Relaxed crystal structures

LiFe6Ge6 (P6/mmm), relaxed in r2SCAN:
{"group": "P6/mmm", "cell": {"a": 8.706, "c": 8.08}, "sites": [["Li", "1a", 0, 0, 0], ["Li", "2d", "1/3", "2/3", 0.5], ["Fe", "6i", 0.5, 0, 0.2445], ["Fe", "12o", 0.1667, 0.3334, 0.2528], ["Ge", "2e", 0, 0, 0.3416], ["Ge", "4h", "1/3", "2/3", 0.1597], ["Ge", "6j", 0.3243, 0, 0], ["Ge", "6k", 0.3422, 0, 0.5]]}

LiMn2Ge (P4/nmm), relaxed in r2SCAN:
{"group": "P4/nmm", "origin": 1, "cell": {"a": 3.832, "c": 7.887}, "sites": [["Mn", "2a", 0, 0, 0], ["Li", "2b", 0, 0, 0.5], ["Ge", "2c", 0, 0.5, 0.25], ["Mn", "2c", 0, 0.5, 0.7704]]}

LiMg2Mn5Ge4 (P4mm), relaxed in r2SCAN:
{"group": "P4mm", "cell": {"a": 5.572, "c": 6.551}, "sites": [["Mn", "4d", 0.2473, 0.2473, 0], ["Mn", "1a", 0, 0, 0.3325], ["Li", "1b", 0.5, 0.5, 0.3399], ["Mg", "2c", 0.5, 0, 0.655], ["Ge", "1a", 0, 0, 0.7415], ["Ge", "1b", 0.5, 0.5, 0.7576], ["Ge", "2c", 0.5, 0, 0.2463]]}

LiLaMn5Ge4 (Cmmm), relaxed in r2SCAN:
{"group": "Cmmm", "cell": {"a": 5.798, "b": 23.897, "c": 5.799}, "sites": [["Mn", "16r", 0.2511, 0.1195, 0.2475], ["Mn", "4i", 0, 0.2065, 0], ["Li", "4j", 0, 0.2912, 0.5], ["La", "2b", 0.5, 0, 0], ["La", "2d", 0, 0, 0.5], ["Ge", "4i", 0, 0.0559, 0], ["Ge", "4j", 0, 0.4433, 0.5], ["Ge", "4j", 0, 0.1815, 0.5], ["Ge", "4i", 0, 0.3149, 0]]}

LiMn8Ge3 (Imm2), relaxed in r2SCAN:
{"group": "Imm2", "cell": {"a": 3.865, "b": 11.574, "c": 7.432}, "sites": [["Li", "2a", 0, 0, 0], ["Mn", "4d", 0, 0.3363, 0.0011], ["Mn", "2a", 0, 0, 0.5042], ["Mn", "4d", 0, 0.3337, 0.4992], ["Ge", "2b", 0, 0.5, 0.2553], ["Ge", "4d", 0, 0.1657, 0.2488], ["Mn", "2b", 0, 0.5, 0.7532], ["Mn", "4d", 0, 0.1675, 0.749]]}

LiMn5Ge2 (I-42d), relaxed in r2SCAN:
{"group": "I-42d", "cell": {"a": 5.456, "c": 14.914}, "sites": [["Li", "4a", 0, 0, 0], ["Mn", "4b", 0, 0, 0.5], ["Mn", "8c", 0, 0, 0.2487], ["Ge", "8d", 0.2502, 0.25, 0.125], ["Mn", "8d", 0.7462, 0.25, 0.125]]}

LiMn7IrGe3 (Imm2), relaxed in r2SCAN:
{"group": "Imm2", "cell": {"a": 3.881, "b": 11.631, "c": 7.444}, "sites": [["Li", "2a", 0, 0, 0], ["Mn", "4d", 0, 0.3366, -0.0047], ["Ir", "2a", 0, 0, 0.5058], ["Mn", "4d", 0, 0.3349, 0.4962], ["Ge", "2b", 0, 0.5, 0.2556], ["Ge", "4d", 0, 0.1659, 0.2439], ["Mn", "2b", 0, 0.5, 0.7498], ["Mn", "4d", 0, 0.1672, 0.7462]]}

LiMn8Ge3 (Cmcm), relaxed in r2SCAN:
{"group": "Cmcm", "cell": {"a": 16.219, "b": 9.385, "c": 4.404}, "sites": [["Li", "4c", 0, 0.8414, 0.25], ["Ge", "4c", 0, 0.333, 0.25], ["Ge", "8g", 0.3321, 0.3388, 0.25], ["Mn", "8g", 0.334, 0.8404, 0.25], ["Mn", "8g", 0.0873, 0.0891, 0.25], ["Mn", "8g", 0.2518, 0.0892, 0.25], ["Mn", "8g", 0.4159, 0.0895, 0.25]]}

LiMn8Ge3 (Immm), relaxed in r2SCAN:
{"group": "Immm", "cell": {"a": 3.769, "b": 11.326, "c": 7.317}, "sites": [["Li", "2a", 0, 0, 0], ["Mn", "4g", 0, 0.3309, 0], ["Ge", "2c", 0.5, 0.5, 0], ["Ge", "4h", 0, 0.3398, 0.5], ["Mn", "4j", 0.5, 0, 0.2523], ["Mn", "8l", 0, 0.1676, 0.2513]]}

LiMn8Ge3 (I-4m2), relaxed in r2SCAN:
{"group": "I-4m2", "cell": {"a": 3.864, "c": 22.248}, "sites": [["Li", "2a", 0, 0, 0], ["Mn", "2b", 0, 0, 0.5], ["Mn", "4e", 0, 0, 0.1659], ["Mn", "4e", 0, 0, 0.3335], ["Mn", "2c", 0, 0.5, 0.25], ["Ge", "2d", 0, 0.5, 0.75], ["Ge", "4f", 0, 0.5, 0.0816], ["Mn", "4f", 0, 0.5, 0.5844]]}
